Relaxed point defects in CoNi3Si8 (Pm-3m)

Each is one defect in a periodic cell, named by the atoms that it adds and removes. Nearby atoms may have rearranged, and its site needn't be the most stable one. Unless it was free, the lattice is the bulk crystal's, which may come from another functional.

One Ni vacancy (Co4Ni11Si32), relaxed in r2SCAN:
47
Lattice="5.3509 -5.3509 -5.3509 5.3509 5.3509 -5.3509 5.3509 5.3509 5.3509" pbc="T T T"
Si 9.42 1.401 -6.752
Si 11.984 1.401 -6.752
Si 6.687 -1.327 -6.67
Si 9.366 -1.319 -6.678
Si 6.665 1.311 -6.662
Co 10.702 0.039 -5.39
Ni 8.022 2.675 -5.367
Co 5.351 -5.312 -5.312
Co 5.351 -0.039 -5.312
Si 9.388 -1.311 -4.04
Si 6.687 1.319 -4.024
Si 9.366 1.327 -4.032
Si 6.687 4.032 -4.024
Si 9.366 4.024 -4.032
Si 12.038 4.024 -4.032
Si 14.717 4.032 -4.024
Si 4.069 -3.95 -3.95
Si 6.633 -3.95 -3.95
Si 4.069 -1.401 -3.95
Si 6.633 -1.401 -3.95
Ni 8.031 -0.016 -2.675
Ni 5.351 2.675 -2.675
Ni 10.702 2.675 -2.675
Ni 8.031 5.367 -2.675
Ni 13.373 5.367 -2.675
Si 4.069 -1.401 -1.401
Si 6.633 -1.401 -1.401
Si 1.314 -1.311 -1.311
Si 9.388 -1.311 -1.311
Si 1.336 1.327 -1.319
Si 4.015 1.319 -1.327
Si 6.687 1.319 -1.327
Si 9.366 1.327 -1.319
Si 6.687 4.032 -1.327
Si 9.366 4.024 -1.319
Si 9.388 6.662 -1.311
Co 5.351 -0.039 -0.039
Ni 2.68 2.675 0.016
Ni 8.022 2.675 0.016
Ni 8.031 8.026 -0.016
Si 4.037 1.311 1.311
Si 6.665 1.311 1.311
Si 6.665 4.04 1.311
Si 6.687 6.678 1.319
Si 9.366 6.67 1.327
Ni 5.351 2.675 2.675
Ni 8.022 5.335 2.675

One Si vacancy (Co4Ni12Si31), relaxed in r2SCAN:
47
Lattice="5.3509 -5.3509 -5.3509 5.3509 5.3509 -5.3509 5.3509 5.3509 5.3509" pbc="T T T"
Si 6.664 -1.34 -6.664
Si 6.677 1.327 -6.677
Si 9.389 1.313 -6.691
Ni 8.034 2.66 -5.355
Si 4.049 -4.028 -4.028
Si 4.038 -1.34 -4.037
Si 6.676 -1.337 -4.026
Si 4.025 1.327 -4.025
Si 6.674 1.326 -4.028
Si 9.376 1.326 -4.024
Si 4.033 4.033 -4.008
Si 6.674 4.049 -4.028
Si 9.362 4.038 -4.037
Si 12.028 4.025 -4.025
Ni 5.342 -2.666 -2.666
Ni 8.031 0.019 -2.67
Ni 5.347 2.66 -2.668
Ni 10.698 2.683 -2.69
Ni 8.036 5.342 -2.666
Ni 13.362 5.347 -2.668
Si 1.343 -1.318 -1.318
Si 4.015 -1.32 -1.32
Si 6.695 -1.343 -1.343
Si 1.323 1.323 -1.302
Si 4.011 1.313 -1.313
Si 6.677 1.326 -1.326
Si 9.384 1.343 -1.318
Si 4.031 4.031 -1.336
Si 6.664 4.038 -1.34
Si 9.382 4.015 -1.32
Si 6.676 6.676 -1.337
Si 9.359 6.695 -1.343
Co 5.367 -0.013 -0.013
Ni 2.685 2.685 -0.009
Ni 8.011 2.683 -0.004
Co 5.338 5.338 0.016
Co 10.689 5.367 -0.013
Ni 8.031 8.031 0.019
Si 4.014 1.325 1.325
Si 6.677 1.323 1.323
Si 4.008 4.008 1.344
Si 6.677 4.025 1.327
Si 6.674 6.674 1.326
Ni 5.37 2.68 2.68
Ni 8.034 5.347 2.66
Si 4.018 4.018 4.018
Co 5.322 5.322 5.322
